Relaxed crystal structures

LiCoSbO4 (Imma), relaxed in r2SCAN+U:
{"group": "Imma", "cell": {"a": 5.941, "b": 6.211, "c": 8.425}, "sites": [["Li", "4d", 0.25, 0.25, 0.75], ["Sb", "4a", 0, 0, 0], ["Co", "4e", 0, 0.25, 0.3548], ["O", "8h", 0, -0.0142, 0.2274], ["O", "8i", 0.2264, 0.25, 0.001]]}

CsBiCoO4 (P63), relaxed in r2SCAN+U:
{"group": "P6_3", "cell": {"a": 5.812, "c": 10.079}, "sites": [["Cs", "2a", 0, 0, 0.25], ["Co", "2b", "1/3", "2/3", 0.0721], ["Bi", "2b", "1/3", "2/3", 0.459], ["O", "6c", 0.6397, 0.9816, 0.0081], ["O", "2b", "1/3", "2/3", 0.26]]}

LiCoPO4 (Cmcm), relaxed in r2SCANh:
{"group": "Cmcm", "cell": {"a": 5.432, "b": 8.121, "c": 6.165}, "sites": [["Li", "4c", 0, 0.3284, 0.25], ["Co", "4a", 0, 0, 0], ["P", "4c", 0, 0.6484, 0.25], ["O", "8f", 0, 0.2461, 0.5462], ["O", "8g", 0.2282, 0.5324, 0.25]]}

CsBiCoO4 (P1), relaxed in r2SCAN+U:
{"group": "P1", "cell": {"a": 5.31, "b": 6.612, "c": 8.614, "alpha": 95.31, "beta": 102.69, "gamma": 91.04}, "sites": [["Cs", "1a", 0, 0, 0], ["Cs", "1a", 0.4838, 0.5187, 0.4799], ["Bi", "1a", 0.1576, 0.0312, 0.5789], ["Bi", "1a", 0.6517, 0.4938, 0.057], ["Co", "1a", 0.0678, 0.5134, 0.7749], ["Co", "1a", 0.5652, 0.9862, 0.2933], ["O", "1a", 0.0102, 0.3344, 0.5996], ["O", "1a", 0.1839, 0.7441, 0.729], ["O", "1a", 0.2603, 0.0133, 0.3524], ["O", "1a", 0.2859, 0.3929, 0.9328], ["O", "1a", 0.5215, 0.7776, 0.1368], ["O", "1a", 0.6382, 0.2083, 0.2164], ["O", "1a", 0.7723, 0.5535, 0.8411], ["O", "1a", 0.7892, 0.9177, 0.4705]]}

KCoAsO4 (R-3), relaxed in r2SCAN+U:
{"group": "R-3", "cell": {"a": 5.047, "c": 28.676}, "sites": [["K", "6c", 0, 0, 0.2888], ["Co", "6c", 0, 0, 0.1644], ["As", "6c", 0, 0, 0.5611], ["O", "6c", 0, 0, 0.6194], ["O", "18f", 0.0079, 0.3488, 0.1245]]}

KCoAsO4 (P63), relaxed in r2SCAN+U:
{"group": "P6_3", "cell": {"a": 5.33, "c": 9.263}, "sites": [["K", "2a", 0, 0, 0.25], ["Co", "2b", "1/3", "2/3", 0.0586], ["As", "2b", "1/3", "2/3", 0.4487], ["O", "6c", 0.6747, 0.0361, 0.0055], ["O", "2b", "1/3", "2/3", 0.2676]]}

LiCoSbO4 (P31m), relaxed in r2SCAN+U:
{"group": "P31m", "cell": {"a": 5.445, "c": 9.999}, "sites": [["Li", "3c", 0.3839, 0, 0], ["Co", "3c", 0.6186, 0, 0.3772], ["Sb", "1a", 0, 0, 0.1641], ["Sb", "2b", "1/3", "2/3", 0.6935], ["O", "3c", 0.2837, 0, 0.3166], ["O", "3c", 0.3941, 0, 0.7996], ["O", "3c", 0.601, 0, 0.5754], ["O", "3c", 0.6988, 0, 0.0699]]}

LiCoSbO4 (P21/m), relaxed in r2SCAN+U:
{"group": "P2_1/m", "cell": {"a": 5.11, "b": 3.144, "c": 10.996, "beta": 108.65}, "sites": [["Sb", "2e", 0.5001, 0.25, 0.7437], ["Co", "2e", 0.9389, 0.25, 0.1019], ["Li", "2e", 0.9378, 0.75, 0.5808], ["O", "2e", 0.8343, 0.25, 0.9019], ["O", "2e", 0.1726, 0.25, 0.6042], ["O", "2e", 0.3664, 0.75, 0.8306], ["O", "2e", 0.6944, 0.75, 0.6911]]}
